Relaxed point defects in Mo2SeTe3 (P21/m)

Each is one defect in a periodic cell, named by the atoms that it adds and removes. Nearby atoms may have rearranged, and its site needn't be the most stable one. Unless it was free, the lattice is the bulk crystal's, which may come from another functional.

One interstitial Mo atom (Mo25Se12Te36, charge +4, atomic moments summing to 1.8 μB), loosely relaxed in r2SCAN+rVV10:
73
Lattice="-12.0503 0 0.0607 -6.0252 10.4412 0.0303 0.1217 0 -14.0403" pbc="T T T"
Mo -9.419 7.848 -13.739
Te -0.509 0.931 -12.473
Te -6.536 4.322 -12.454
Te -6.58 7.848 -12.522
Te -6.588 0.882 -12.431
Te -12.616 4.355 -12.393
Te -12.636 7.841 -12.419
Se -9.557 2.583 -12.186
Se -3.531 2.657 -12.216
Se -3.544 6.101 -12.219
Se -15.598 9.577 -12.159
Se -9.607 5.972 -12.136
Se -9.587 9.726 -12.122
Mo -5.541 6.098 -10.663
Mo -8.646 7.84 -10.681
Mo -5.541 9.59 -10.655
Mo -8.605 0.871 -10.597
Mo -2.516 0.964 -10.619
Mo -11.512 2.636 -10.579
Mo -5.494 2.612 -10.618
Mo -8.547 4.291 -10.603
Mo -2.58 4.368 -10.62
Mo -11.59 6.112 -10.583
Mo -14.627 7.844 -10.568
Mo -11.585 9.575 -10.588
Te -6.598 7.836 -8.875
Te -6.551 0.875 -8.794
Te -0.491 0.886 -8.822
Te -12.578 4.367 -8.757
Te -6.522 4.363 -8.803
Te -9.553 6.089 -8.772
Te -3.558 6.114 -8.771
Te -9.548 9.593 -8.772
Te -9.532 2.604 -8.708
Te -3.522 2.641 -8.734
Te -12.59 7.845 -8.745
Te -15.606 9.571 -8.711
Te -2.361 0.876 -5.259
Te -8.364 0.863 -5.2
Te -14.394 4.339 -5.173
Te -8.385 4.327 -5.23
Te -5.347 6.072 -5.187
Te -14.408 7.823 -5.164
Te -8.365 7.824 -5.188
Te -11.396 2.608 -5.107
Te -5.369 2.598 -5.136
Te -11.404 6.082 -5.147
Te -17.392 9.579 -5.121
Te -11.403 9.561 -5.138
Mo -3.297 2.601 -3.368
Mo -9.368 6.022 -3.364
Mo -6.31 7.821 -3.363
Mo -9.362 9.618 -3.359
Mo -12.443 0.84 -3.319
Mo -6.39 0.842 -3.326
Mo -9.322 2.602 -3.34
Mo -12.42 4.365 -3.301
Mo -6.414 4.366 -3.349
Mo -15.363 6.068 -3.309
Mo -12.408 7.815 -3.307
Mo -15.355 9.578 -3.305
Se -8.352 7.815 -1.912
Se -2.347 0.877 -1.775
Se -8.362 0.87 -1.744
Se -14.39 4.341 -1.718
Se -8.372 4.329 -1.746
Se -14.402 7.819 -1.728
Te -5.341 2.615 -1.557
Te -11.368 2.596 -1.534
Te -11.343 6.13 -1.45
Te -5.318 6.074 -1.535
Te -11.344 9.505 -1.454
Te -17.366 9.574 -1.48

One interstitial Mo atom (Mo25Se12Te36, charge +2), loosely relaxed in r2SCAN+rVV10:
73
Lattice="-12.0503 0 0.0607 -6.0252 10.4412 0.0303 0.1217 0 -14.0403" pbc="T T T"
Te -0.457 0.928 -12.451
Te -6.479 0.904 -12.416
Te -12.565 4.349 -12.386
Te -6.541 4.361 -12.42
Te -12.504 7.8 -12.395
Te -6.451 7.779 -12.433
Se -3.564 2.798 -12.334
Se -9.587 5.906 -12.323
Se -15.335 9.577 -12.288
Se -9.474 2.591 -12.185
Se -3.448 6.121 -12.214
Se -9.542 9.59 -12.214
Mo -8.489 0.857 -10.592
Mo -2.729 1.259 -10.622
Mo -11.428 2.661 -10.587
Mo -5.451 2.669 -10.61
Mo -8.56 4.339 -10.579
Mo -2.541 4.383 -10.606
Mo -11.464 6.049 -10.582
Mo -5.406 6.045 -10.621
Mo -8.761 7.429 -10.594
Mo -14.51 7.853 -10.56
Mo -17.073 9.569 -10.57
Mo -11.511 9.563 -10.596
Mo -7.512 9.553 -10.645
Te -12.487 0.907 -8.811
Te -6.447 0.891 -8.811
Te -12.53 4.339 -8.764
Te -6.509 4.373 -8.79
Te -12.469 7.808 -8.771
Te -6.449 7.79 -8.832
Te -9.516 9.586 -8.757
Te -9.47 2.578 -8.715
Te -15.498 6.138 -8.684
Te -3.537 2.754 -8.631
Te -9.562 5.954 -8.589
Te -15.362 9.577 -8.586
Te -2.44 0.87 -5.269
Te -8.465 0.873 -5.234
Te -11.472 2.611 -5.159
Te -5.451 2.614 -5.184
Te -8.466 4.348 -5.233
Te -14.491 4.355 -5.204
Te -11.476 6.092 -5.153
Te -5.445 6.096 -5.188
Te -14.49 7.831 -5.204
Te -8.466 7.832 -5.239
Te -11.47 9.575 -5.161
Te -17.498 9.575 -5.128
Mo -12.511 0.872 -3.356
Mo -6.485 0.869 -3.387
Mo -9.42 2.609 -3.377
Mo -3.395 2.61 -3.411
Mo -12.512 4.346 -3.357
Mo -6.486 4.355 -3.387
Mo -9.419 6.091 -3.38
Mo -12.511 7.835 -3.358
Mo -6.485 7.832 -3.386
Mo -9.42 9.571 -3.379
Mo -15.443 6.093 -3.347
Mo -15.444 9.571 -3.349
Se -8.452 0.87 -1.784
Se -2.429 0.871 -1.816
Se -14.48 4.35 -1.756
Se -8.454 4.351 -1.786
Se -14.477 7.833 -1.754
Se -8.454 7.831 -1.784
Te -11.445 2.61 -1.561
Te -5.425 2.611 -1.601
Te -11.453 6.091 -1.572
Te -5.419 6.09 -1.593
Te -11.447 9.571 -1.563
Te -17.472 9.572 -1.532

One interstitial Mo atom (Mo25Se12Te36, charge +3, atomic moments summing to 2.7 μB), loosely relaxed in r2SCAN+rVV10:
73
Lattice="-12.0503 0 0.0607 -6.0252 10.4412 0.0303 0.1217 0 -14.0403" pbc="T T T"
Mo -9.03 7.764 -13.625
Te -6.527 7.822 -12.479
Te -6.577 0.874 -12.405
Te -0.518 0.908 -12.445
Te -12.604 4.332 -12.372
Te -6.554 4.306 -12.421
Te -12.606 7.824 -12.379
Se -9.551 2.581 -12.156
Se -3.528 2.626 -12.193
Se -3.529 6.071 -12.194
Se -9.604 5.941 -12.075
Se -15.578 9.577 -12.139
Se -9.58 9.674 -12.115
Mo -8.59 0.864 -10.57
Mo -2.527 0.92 -10.593
Mo -11.514 2.616 -10.554
Mo -5.493 2.604 -10.594
Mo -2.561 4.342 -10.6
Mo -5.524 6.06 -10.632
Mo -14.621 7.83 -10.555
Mo -8.611 7.819 -10.613
Mo -11.568 9.573 -10.565
Mo -5.518 9.586 -10.631
Mo -8.54 4.278 -10.546
Mo -11.586 6.076 -10.549
Te -6.541 0.868 -8.773
Te -0.492 0.863 -8.803
Te -6.505 4.344 -8.762
Te -3.535 6.093 -8.755
Te -6.555 7.82 -8.839
Te -9.537 2.583 -8.679
Te -3.516 2.62 -8.719
Te -12.576 4.338 -8.726
Te -9.548 6.073 -8.725
Te -12.588 7.832 -8.737
Te -15.588 9.56 -8.691
Te -9.544 9.572 -8.736
Te -2.377 0.908 -5.29
Te -8.402 4.34 -5.257
Te -8.399 0.879 -5.23
Te -5.383 2.623 -5.168
Te -14.412 4.361 -5.19
Te -11.426 6.1 -5.171
Te -5.361 6.087 -5.209
Te -14.429 7.84 -5.184
Te -8.388 7.847 -5.235
Te -11.434 9.588 -5.18
Te -11.415 2.626 -5.129
Te -17.411 9.604 -5.15
Mo -6.421 0.872 -3.368
Mo -9.344 2.616 -3.366
Mo -3.318 2.623 -3.393
Mo -6.431 4.381 -3.381
Mo -9.38 6.053 -3.409
Mo -6.335 7.844 -3.409
Mo -9.39 9.642 -3.413
Mo -12.463 0.858 -3.345
Mo -12.438 4.382 -3.32
Mo -15.383 6.088 -3.329
Mo -12.426 7.844 -3.341
Mo -15.384 9.595 -3.33
Se -8.369 7.857 -1.962
Se -8.384 0.885 -1.768
Se -2.375 0.883 -1.807
Se -8.394 4.359 -1.781
Se -14.411 7.842 -1.753
Se -14.409 4.36 -1.735
Te -11.388 2.61 -1.553
Te -5.364 2.633 -1.583
Te -5.348 6.102 -1.573
Te -11.353 6.146 -1.506
Te -17.398 9.581 -1.51
Te -11.379 9.573 -1.526

One interstitial Mo atom (Mo25Se12Te36, charge +1, atomic moments summing to 0.9 μB), loosely relaxed in r2SCAN+rVV10:
73
Lattice="-12.0503 0 0.0607 -6.0252 10.4412 0.0303 0.1217 0 -14.0403" pbc="T T T"
Te -6.468 0.913 -12.41
Te -0.402 0.876 -12.443
Te -12.573 4.338 -12.384
Te -6.547 4.375 -12.417
Te -12.492 7.798 -12.389
Te -6.422 7.819 -12.428
Se -3.566 2.809 -12.333
Se -9.59 5.897 -12.315
Se -15.307 9.573 -12.276
Se -9.476 2.588 -12.18
Se -3.45 6.128 -12.211
Se -9.548 9.575 -12.199
Mo -8.472 0.859 -10.589
Mo -2.765 1.285 -10.612
Mo -11.435 2.658 -10.587
Mo -5.463 2.685 -10.606
Mo -8.561 4.33 -10.572
Mo -2.542 4.396 -10.603
Mo -11.474 6.035 -10.578
Mo -5.412 6.055 -10.62
Mo -8.8 7.422 -10.579
Mo -14.491 7.849 -10.557
Mo -17.07 9.571 -10.58
Mo -11.52 9.568 -10.586
Mo -7.556 9.569 -10.647
Te -12.47 0.879 -8.82
Te -6.441 0.901 -8.801
Te -12.537 4.329 -8.761
Te -6.512 4.386 -8.785
Te -12.463 7.801 -8.763
Te -6.447 7.815 -8.836
Te -9.519 9.563 -8.767
Te -9.476 2.57 -8.716
Te -15.502 6.144 -8.684
Te -3.542 2.767 -8.62
Te -9.566 5.936 -8.583
Te -15.352 9.575 -8.6
Te -2.44 0.87 -5.274
Te -8.464 0.873 -5.239
Te -11.471 2.611 -5.165
Te -5.452 2.614 -5.187
Te -8.466 4.347 -5.236
Te -14.492 4.354 -5.206
Te -11.476 6.091 -5.156
Te -5.446 6.095 -5.194
Te -14.489 7.829 -5.209
Te -8.466 7.831 -5.243
Te -11.47 9.575 -5.164
Te -17.496 9.574 -5.134
Mo -12.509 0.872 -3.361
Mo -6.485 0.869 -3.39
Mo -9.421 2.609 -3.381
Mo -3.395 2.609 -3.415
Mo -12.511 4.346 -3.36
Mo -6.485 4.355 -3.39
Mo -15.445 6.093 -3.351
Mo -9.42 6.091 -3.383
Mo -12.51 7.834 -3.361
Mo -6.484 7.832 -3.391
Mo -15.442 9.571 -3.356
Mo -9.419 9.571 -3.383
Se -8.452 0.869 -1.787
Se -2.427 0.871 -1.819
Se -14.48 4.35 -1.759
Se -8.454 4.351 -1.789
Se -14.477 7.833 -1.757
Se -8.452 7.831 -1.788
Te -11.446 2.609 -1.562
Te -5.425 2.611 -1.601
Te -11.452 6.09 -1.572
Te -5.42 6.091 -1.594
Te -11.446 9.571 -1.564
Te -17.467 9.572 -1.54

Se in place of one Mo atom (Mo23Se13Te36, charge +2), loosely relaxed in r2SCAN+rVV10:
72
Lattice="-12.0503 0 0.0607 -6.0252 10.4412 0.0303 0.1217 0 -14.0403" pbc="T T T"
Te -0.425 0.867 -12.451
Te -6.487 7.802 -12.459
Te -6.405 0.878 -12.398
Te -12.505 4.382 -12.423
Te -6.509 4.377 -12.446
Te -12.518 7.81 -12.42
Se -3.351 2.622 -12.311
Se -9.379 9.569 -12.29
Se -9.492 2.865 -12.24
Se -3.48 5.982 -12.232
Se -9.503 6.201 -12.206
Se -15.513 9.305 -12.21
Mo -2.494 0.873 -10.678
Mo -5.275 2.697 -10.727
Mo -11.296 9.479 -10.691
Se -9.499 0.854 -10.556
Mo -11.486 2.712 -10.597
Mo -2.451 4.311 -10.638
Mo -8.558 4.507 -10.621
Mo -11.474 6.109 -10.596
Mo -5.45 6.083 -10.625
Mo -14.559 7.672 -10.584
Mo -8.473 7.895 -10.611
Mo -5.46 9.464 -10.624
Te -6.547 0.854 -9.317
Te -0.438 0.868 -8.868
Te -6.469 4.315 -8.862
Te -3.424 2.582 -8.772
Te -12.496 4.386 -8.75
Te -3.472 5.99 -8.755
Te -6.476 7.797 -8.773
Te -12.477 7.867 -8.818
Te -9.506 2.83 -8.683
Te -9.493 6.197 -8.718
Te -9.441 9.604 -8.734
Te -15.522 9.344 -8.644
Te -8.475 0.871 -5.198
Te -2.459 0.868 -5.203
Te -14.504 4.34 -5.15
Te -8.472 4.353 -5.189
Te -14.499 7.827 -5.155
Te -8.478 7.839 -5.177
Te -11.484 2.61 -5.106
Te -5.457 2.606 -5.136
Te -11.482 6.095 -5.099
Te -5.457 6.087 -5.133
Te -17.51 9.573 -5.076
Te -11.482 9.575 -5.103
Mo -12.521 0.869 -3.298
Mo -6.498 0.869 -3.335
Mo -9.427 2.606 -3.328
Mo -3.414 2.607 -3.337
Mo -12.521 4.348 -3.299
Mo -6.494 4.342 -3.327
Mo -15.452 6.086 -3.294
Mo -9.424 6.088 -3.32
Mo -12.522 7.839 -3.292
Mo -6.492 7.832 -3.328
Mo -15.457 9.575 -3.297
Mo -9.44 9.573 -3.304
Se -2.434 0.871 -1.759
Se -8.464 0.871 -1.737
Se -8.461 4.347 -1.739
Se -14.485 4.353 -1.703
Se -14.494 7.832 -1.71
Se -8.461 7.829 -1.735
Te -11.451 2.609 -1.514
Te -5.449 2.591 -1.526
Te -11.452 6.093 -1.515
Te -5.428 6.088 -1.549
Te -17.479 9.575 -1.481
Te -11.478 9.593 -1.495

Se in place of one Mo atom (Mo23Se13Te36, charge -2), relaxed in r2SCAN+rVV10:
72
Lattice="-12.0503 0 0.0607 -6.0252 10.4412 0.0303 0.1217 0 -14.0403" pbc="T T T"
Te -6.427 0.876 -12.386
Te -0.457 0.866 -12.414
Te -12.542 4.406 -12.363
Te -6.544 7.779 -12.402
Se -9.525 2.924 -12.259
Te -6.505 4.305 -12.342
Te -12.52 7.875 -12.338
Se -15.584 9.252 -12.263
Se -3.407 2.615 -12.215
Se -3.501 5.998 -12.221
Se -9.529 6.225 -12.204
Se -9.455 9.601 -12.175
Se -9.438 0.817 -10.668
Mo -2.48 0.892 -10.591
Mo -5.32 2.584 -10.596
Mo -11.467 2.703 -10.584
Mo -2.501 4.344 -10.585
Mo -8.59 4.55 -10.584
Mo -11.461 6.132 -10.558
Mo -5.442 6.081 -10.582
Mo -14.563 7.666 -10.552
Mo -8.524 7.868 -10.552
Mo -5.461 9.453 -10.608
Mo -11.383 9.569 -10.556
Te -12.452 0.867 -8.784
Te -6.399 0.872 -8.751
Te -6.487 4.295 -8.839
Te -6.488 7.8 -8.756
Te -12.504 7.869 -8.777
Te -3.416 2.601 -8.701
Te -9.447 2.74 -8.718
Te -12.491 4.378 -8.747
Te -3.483 6.039 -8.697
Te -9.514 6.177 -8.654
Te -9.458 9.608 -8.678
Te -15.517 9.407 -8.627
Te -2.441 0.868 -5.266
Te -8.46 0.869 -5.24
Te -11.47 2.608 -5.163
Te -5.446 2.608 -5.199
Te -14.49 4.347 -5.205
Te -8.467 4.345 -5.246
Te -11.475 6.092 -5.163
Te -5.448 6.087 -5.194
Te -14.485 7.831 -5.205
Te -8.467 7.834 -5.234
Te -11.474 9.572 -5.167
Te -17.494 9.571 -5.134
Mo -12.507 0.865 -3.358
Mo -6.472 0.867 -3.384
Mo -9.42 2.611 -3.378
Mo -3.4 2.609 -3.408
Mo -12.506 4.348 -3.356
Mo -6.487 4.343 -3.389
Mo -15.445 6.087 -3.35
Mo -9.422 6.083 -3.384
Mo -12.5 7.829 -3.351
Mo -6.479 7.829 -3.387
Mo -9.428 9.57 -3.377
Mo -15.447 9.569 -3.348
Se -8.448 0.868 -1.784
Se -2.426 0.87 -1.813
Se -14.478 4.349 -1.754
Se -8.454 4.349 -1.782
Se -14.475 7.827 -1.755
Se -8.454 7.825 -1.788
Te -11.449 2.605 -1.556
Te -5.425 2.604 -1.571
Te -11.443 6.086 -1.551
Te -5.425 6.081 -1.586
Te -17.473 9.567 -1.526
Te -11.447 9.574 -1.539

Se in place of one Mo atom (Mo23Se13Te36, charge +1, atomic moments summing to 0.7 μB), relaxed in r2SCAN+rVV10:
72
Lattice="-12.0503 0 0.0607 -6.0252 10.4412 0.0303 0.1217 0 -14.0403" pbc="T T T"
Te -0.46 0.867 -12.441
Te -6.503 4.336 -12.386
Te -12.537 4.396 -12.39
Te -6.523 7.787 -12.431
Te -12.514 7.85 -12.369
Se -9.542 2.914 -12.263
Te -6.494 0.868 -12.225
Se -3.39 2.604 -12.234
Se -3.496 5.97 -12.217
Se -9.512 6.215 -12.193
Se -15.57 9.252 -12.242
Se -9.417 9.584 -12.205
Se -9.47 0.845 -10.64
Mo -2.482 0.876 -10.609
Mo -5.298 2.641 -10.611
Mo -11.493 2.7 -10.591
Mo -2.473 4.318 -10.596
Mo -8.574 4.518 -10.6
Mo -11.467 6.117 -10.568
Mo -5.448 6.081 -10.593
Mo -14.573 7.66 -10.571
Mo -8.49 7.88 -10.565
Mo -11.329 9.537 -10.587
Mo -5.472 9.471 -10.62
Te -6.385 0.868 -8.899
Te -12.461 0.866 -8.779
Te -6.485 4.327 -8.825
Te -6.468 7.808 -8.753
Te -12.496 7.855 -8.788
Te -3.394 2.593 -8.701
Te -9.474 2.78 -8.72
Te -12.484 4.377 -8.737
Te -3.478 6.003 -8.719
Te -9.501 6.182 -8.678
Te -15.495 9.384 -8.685
Te -9.425 9.595 -8.669
Te -2.448 0.87 -5.252
Te -8.47 0.87 -5.235
Te -5.453 2.61 -5.185
Te -14.495 4.347 -5.194
Te -8.471 4.349 -5.23
Te -5.453 6.089 -5.177
Te -14.494 7.831 -5.197
Te -8.47 7.835 -5.223
Te -11.479 9.578 -5.151
Te -11.478 2.611 -5.148
Te -11.477 6.097 -5.142
Te -17.502 9.573 -5.118
Mo -6.489 0.872 -3.379
Mo -9.423 2.607 -3.37
Mo -3.407 2.609 -3.394
Mo -6.488 4.342 -3.374
Mo -9.421 6.088 -3.369
Mo -6.487 7.831 -3.374
Mo -9.433 9.573 -3.363
Mo -12.515 0.869 -3.344
Mo -12.514 4.351 -3.343
Mo -15.448 6.089 -3.34
Mo -12.513 7.841 -3.34
Mo -15.45 9.573 -3.339
Se -8.455 0.87 -1.775
Se -2.434 0.871 -1.804
Se -8.457 4.348 -1.776
Se -8.458 7.831 -1.777
Se -14.483 4.351 -1.744
Se -14.485 7.832 -1.745
Te -11.45 2.608 -1.552
Te -5.433 2.599 -1.567
Te -11.448 6.096 -1.553
Te -5.424 6.086 -1.585
Te -17.475 9.571 -1.52
Te -11.459 9.588 -1.535

Se in place of one Mo atom (Mo23Se13Te36, charge -1, atomic moments summing to 0.8 μB), relaxed in r2SCAN+rVV10:
72
Lattice="-12.0503 0 0.0607 -6.0252 10.4412 0.0303 0.1217 0 -14.0403" pbc="T T T"
Te -0.461 0.869 -12.426
Te -12.547 4.408 -12.369
Te -6.542 7.778 -12.411
Te -6.447 0.874 -12.328
Se -9.547 2.92 -12.275
Te -6.507 4.303 -12.349
Te -12.518 7.88 -12.342
Se -15.591 9.256 -12.26
Se -3.402 2.609 -12.214
Se -3.506 5.987 -12.217
Se -9.529 6.219 -12.196
Se -9.442 9.593 -12.171
Se -9.447 0.836 -10.667
Mo -2.474 0.886 -10.591
Mo -5.314 2.585 -10.591
Mo -11.481 2.703 -10.587
Mo -2.493 4.336 -10.587
Mo -8.593 4.531 -10.587
Mo -11.471 6.131 -10.558
Mo -5.452 6.08 -10.585
Mo -14.576 7.667 -10.557
Mo -8.506 7.867 -10.553
Mo -5.471 9.461 -10.615
Mo -11.375 9.587 -10.558
Te -12.454 0.867 -8.778
Te -6.491 4.298 -8.833
Te -6.48 7.802 -8.754
Te -12.505 7.877 -8.78
Te -6.375 0.875 -8.739
Te -3.407 2.597 -8.699
Te -9.464 2.741 -8.711
Te -12.491 4.379 -8.744
Te -3.487 6.025 -8.704
Te -9.515 6.176 -8.662
Te -15.504 9.42 -8.665
Te -9.447 9.602 -8.676
Te -2.441 0.868 -5.266
Te -8.462 0.868 -5.241
Te -11.469 2.609 -5.161
Te -5.445 2.61 -5.197
Te -14.488 4.347 -5.204
Te -8.466 4.346 -5.241
Te -11.473 6.094 -5.156
Te -5.448 6.085 -5.19
Te -14.487 7.831 -5.205
Te -8.465 7.832 -5.234
Te -11.471 9.571 -5.165
Te -17.494 9.57 -5.131
Mo -12.507 0.866 -3.358
Mo -6.475 0.868 -3.388
Mo -9.419 2.608 -3.378
Mo -3.398 2.608 -3.408
Mo -12.506 4.348 -3.355
Mo -6.483 4.342 -3.385
Mo -9.42 6.085 -3.381
Mo -6.48 7.827 -3.386
Mo -9.425 9.571 -3.377
Mo -15.444 6.087 -3.349
Mo -12.503 7.834 -3.35
Mo -15.445 9.568 -3.347
Se -8.447 0.868 -1.785
Se -2.426 0.869 -1.814
Se -14.477 4.348 -1.754
Se -8.451 4.348 -1.783
Se -14.477 7.828 -1.752
Se -8.453 7.828 -1.788
Te -11.448 2.605 -1.558
Te -5.422 2.602 -1.576
Te -11.444 6.09 -1.556
Te -5.421 6.082 -1.588
Te -17.472 9.568 -1.528
Te -11.446 9.578 -1.543

Te in place of one Mo atom (Mo23Se12Te37, charge -2), loosely relaxed in r2SCAN+rVV10:
72
Lattice="-12.0503 0 0.0607 -6.0252 10.4412 0.0303 0.1217 0 -14.0403" pbc="T T T"
Te -6.326 0.9 -12.429
Te -0.418 0.882 -12.398
Te -6.526 4.32 -12.375
Te -12.529 4.428 -12.397
Te -6.558 7.781 -12.376
Se -15.691 9.195 -12.416
Te -12.561 7.897 -12.307
Se -3.375 2.627 -12.207
Se -9.572 2.832 -12.201
Se -3.5 6.009 -12.199
Se -9.541 6.191 -12.193
Se -9.432 9.607 -12.209
Te -8.821 0.542 -10.688
Mo -2.459 0.871 -10.599
Mo -11.553 2.731 -10.569
Mo -5.31 2.651 -10.605
Mo -2.443 4.361 -10.592
Mo -8.57 4.527 -10.576
Mo -5.462 6.042 -10.588
Mo -11.478 6.114 -10.553
Mo -8.567 7.879 -10.565
Mo -5.444 9.486 -10.605
Mo -11.329 9.582 -10.571
Mo -14.651 7.738 -10.537
Te -12.426 0.877 -8.79
Te -6.358 0.893 -8.792
Te -6.505 4.304 -8.812
Te -6.511 7.789 -8.794
Te -12.539 7.909 -8.805
Te -3.393 2.611 -8.726
Te -9.525 2.737 -8.725
Te -12.495 4.408 -8.703
Te -3.491 6.023 -8.719
Te -9.52 6.161 -8.668
Te -9.442 9.612 -8.668
Te -15.647 9.312 -8.443
Te -2.449 0.874 -5.269
Te -8.47 0.875 -5.239
Te -11.479 2.615 -5.16
Te -5.454 2.614 -5.195
Te -14.496 4.352 -5.203
Te -8.475 4.352 -5.244
Te -11.482 6.098 -5.16
Te -5.456 6.094 -5.198
Te -14.492 7.83 -5.202
Te -8.475 7.836 -5.234
Te -11.483 9.577 -5.159
Te -17.511 9.579 -5.124
Mo -12.523 0.878 -3.354
Mo -6.485 0.875 -3.38
Mo -9.428 2.615 -3.377
Mo -3.406 2.611 -3.409
Mo -12.512 4.356 -3.351
Mo -6.492 4.353 -3.389
Mo -9.431 6.089 -3.38
Mo -6.49 7.829 -3.384
Mo -9.43 9.577 -3.376
Mo -15.457 6.091 -3.347
Mo -12.512 7.832 -3.349
Mo -15.455 9.572 -3.348
Se -8.459 0.872 -1.78
Se -2.437 0.877 -1.806
Se -14.486 4.352 -1.753
Se -8.46 4.353 -1.782
Se -14.486 7.831 -1.752
Se -8.462 7.831 -1.785
Te -11.455 2.612 -1.551
Te -5.428 2.618 -1.58
Te -5.432 6.089 -1.579
Te -11.45 6.096 -1.547
Te -17.488 9.576 -1.53
Te -11.453 9.574 -1.545

Te in place of one Mo atom (Mo23Se12Te37, charge -1, atomic moments summing to 0.9 μB), relaxed in r2SCAN+rVV10:
72
Lattice="-12.0503 0 0.0607 -6.0252 10.4412 0.0303 0.1217 0 -14.0403" pbc="T T T"
Te -6.316 0.886 -12.434
Te -0.426 0.874 -12.41
Te -6.543 4.292 -12.353
Te -12.531 4.425 -12.396
Te -6.544 7.78 -12.387
Se -15.68 9.216 -12.392
Te -12.564 7.884 -12.329
Se -3.356 2.63 -12.217
Se -9.59 2.842 -12.208
Se -3.506 6.017 -12.206
Se -9.549 6.214 -12.193
Se -9.431 9.603 -12.208
Te -8.819 0.571 -10.667
Mo -2.458 0.872 -10.6
Mo -5.273 2.603 -10.61
Mo -11.563 2.71 -10.57
Mo -2.45 4.377 -10.594
Mo -8.625 4.535 -10.581
Mo -5.462 6.046 -10.588
Mo -11.486 6.122 -10.555
Mo -8.541 7.889 -10.564
Mo -5.455 9.49 -10.604
Mo -11.342 9.554 -10.577
Mo -14.634 7.731 -10.538
Te -12.436 0.869 -8.778
Te -6.346 0.886 -8.798
Te -6.522 4.279 -8.838
Te -6.502 7.788 -8.785
Te -12.541 7.899 -8.789
Te -3.372 2.618 -8.719
Te -9.541 2.75 -8.711
Te -12.493 4.408 -8.708
Te -3.496 6.027 -8.715
Te -9.526 6.184 -8.665
Te -9.447 9.614 -8.67
Te -15.641 9.316 -8.46
Te -2.448 0.875 -5.267
Te -8.47 0.876 -5.238
Te -11.48 2.616 -5.157
Te -5.453 2.614 -5.195
Te -14.494 4.354 -5.201
Te -8.474 4.353 -5.242
Te -11.481 6.098 -5.156
Te -5.456 6.092 -5.194
Te -14.492 7.832 -5.198
Te -8.473 7.838 -5.233
Te -11.481 9.577 -5.157
Te -17.509 9.579 -5.121
Mo -12.521 0.878 -3.353
Mo -6.485 0.876 -3.381
Mo -9.428 2.616 -3.377
Mo -3.404 2.612 -3.409
Mo -6.492 4.351 -3.389
Mo -9.428 6.091 -3.38
Mo -6.49 7.829 -3.384
Mo -9.428 9.577 -3.376
Mo -12.512 4.357 -3.35
Mo -15.457 6.092 -3.346
Mo -12.512 7.834 -3.348
Mo -15.453 9.574 -3.346
Se -8.458 0.874 -1.78
Se -2.436 0.878 -1.807
Se -14.486 4.354 -1.752
Se -8.459 4.354 -1.783
Se -14.486 7.833 -1.751
Se -8.46 7.832 -1.784
Te -11.454 2.613 -1.552
Te -5.426 2.617 -1.583
Te -5.433 6.087 -1.582
Te -11.448 6.097 -1.55
Te -17.486 9.575 -1.531
Te -11.451 9.576 -1.549

Te in place of one Mo atom (Mo23Se12Te37, charge +1, atomic moments summing to 0.9 μB), relaxed in r2SCAN+rVV10:
72
Lattice="-12.0503 0 0.0607 -6.0252 10.4412 0.0303 0.1217 0 -14.0403" pbc="T T T"
Te -0.44 0.862 -12.471
Te -6.363 0.856 -12.407
Te -6.523 4.291 -12.378
Te -12.537 4.399 -12.404
Te -6.521 7.774 -12.434
Te -12.542 7.869 -12.364
Se -3.367 2.599 -12.266
Se -9.594 2.941 -12.3
Se -3.517 5.948 -12.262
Se -15.604 9.225 -12.28
Se -9.524 6.222 -12.228
Se -9.39 9.584 -12.229
Te -9.058 0.857 -10.66
Mo -2.448 0.878 -10.629
Mo -5.262 2.592 -10.633
Mo -11.533 2.67 -10.602
Mo -2.483 4.33 -10.624
Mo -8.603 4.556 -10.606
Mo -11.456 6.123 -10.586
Mo -5.443 6.051 -10.612
Mo -14.623 7.615 -10.583
Mo -8.498 7.867 -10.589
Mo -5.493 9.502 -10.634
Mo -11.307 9.573 -10.627
Te -6.498 4.276 -8.86
Te -12.449 0.859 -8.775
Te -6.328 0.862 -8.826
Te -12.496 4.389 -8.76
Te -6.474 7.789 -8.786
Te -12.518 7.887 -8.838
Te -3.378 2.587 -8.723
Te -9.55 2.853 -8.679
Te -3.495 5.967 -8.716
Te -9.51 6.204 -8.676
Te -15.551 9.312 -8.651
Te -9.426 9.607 -8.7
Te -8.46 0.872 -5.214
Te -2.44 0.871 -5.235
Te -5.441 2.613 -5.164
Te -14.484 4.35 -5.172
Te -8.463 4.354 -5.209
Te -5.445 6.088 -5.159
Te -14.486 7.83 -5.175
Te -8.464 7.837 -5.205
Te -11.47 2.612 -5.125
Te -11.471 6.098 -5.123
Te -17.493 9.572 -5.096
Te -11.47 9.574 -5.128
Mo -6.476 0.874 -3.357
Mo -3.393 2.612 -3.375
Mo -6.482 4.347 -3.355
Mo -6.481 7.828 -3.355
Mo -12.509 0.868 -3.326
Mo -9.415 2.611 -3.349
Mo -12.506 4.354 -3.32
Mo -15.442 6.09 -3.317
Mo -9.417 6.093 -3.347
Mo -12.507 7.838 -3.318
Mo -15.44 9.572 -3.318
Mo -9.42 9.575 -3.344
Se -8.446 0.873 -1.755
Se -2.424 0.873 -1.783
Se -8.45 4.353 -1.757
Se -8.45 7.833 -1.756
Se -14.476 4.353 -1.721
Se -14.479 7.832 -1.722
Te -5.417 2.608 -1.556
Te -5.419 6.086 -1.564
Te -11.444 2.608 -1.537
Te -11.443 6.1 -1.53
Te -17.468 9.569 -1.506
Te -11.443 9.583 -1.521
